Relaxed crystal structures

TlCl2 (P4/nbm), relaxed in r2SCAN+rVV10:
{"group": "P4/nbm", "origin": 2, "cell": {"a": 7.411, "c": 6.644}, "sites": [["Tl", "2a", 0.25, 0.25, 0], ["Tl", "2d", 0.75, 0.25, 0.5], ["Cl", "8m", 0.0704, 0.9296, 0.2601]]}

TlYCl4 (P2/c), relaxed in r2SCAN+rVV10:
{"group": "P2/c", "cell": {"a": 7.226, "b": 7.185, "c": 7.113, "beta": 100.07}, "sites": [["Tl", "2e", 0, 0.7794, 0.25], ["Y", "2f", 0.5, 0.3321, 0.25], ["Cl", "4g", 0.2847, 0.4239, 0.5075], ["Cl", "4g", 0.2633, 0.0831, 0.1122]]}

TlCl (P213), relaxed in r2SCAN+rVV10:
{"group": "P2_13", "cell": {"a": 6.201}, "sites": [["Tl", "4a", 0.2033, 0.2033, 0.2033], ["Cl", "4a", 0.8184, 0.8184, 0.8184]]}

TlCl2 (I4/mcm), relaxed in r2SCAN+rVV10:
{"group": "I4/mcm", "cell": {"a": 7.218, "c": 14.024}, "sites": [["Tl", "4b", 0, 0.5, 0.25], ["Tl", "4c", 0, 0, 0], ["Cl", "16l", 0.1836, 0.6836, 0.1352]]}

TlCl (Immm), relaxed in r2SCAN+rVV10:
{"group": "Immm", "cell": {"a": 3.888, "b": 17.053, "c": 5.166}, "sites": [["Tl", "2a", 0, 0, 0], ["Tl", "4h", 0, 0.1579, 0.5], ["Cl", "2d", 0.5, 0, 0.5], ["Cl", "4h", 0, 0.3382, 0.5]]}

Tl2Cl3 (R-3), relaxed in r2SCAN+rVV10:
{"group": "R-3", "cell": {"a": 8.024, "c": 16.683}, "sites": [["Tl", "3a", 0, 0, 0], ["Tl", "3b", 0, 0, 0.5], ["Tl", "6c", 0, 0, 0.2401], ["Cl", "18f", 0.0395, 0.2812, 0.0903]]}
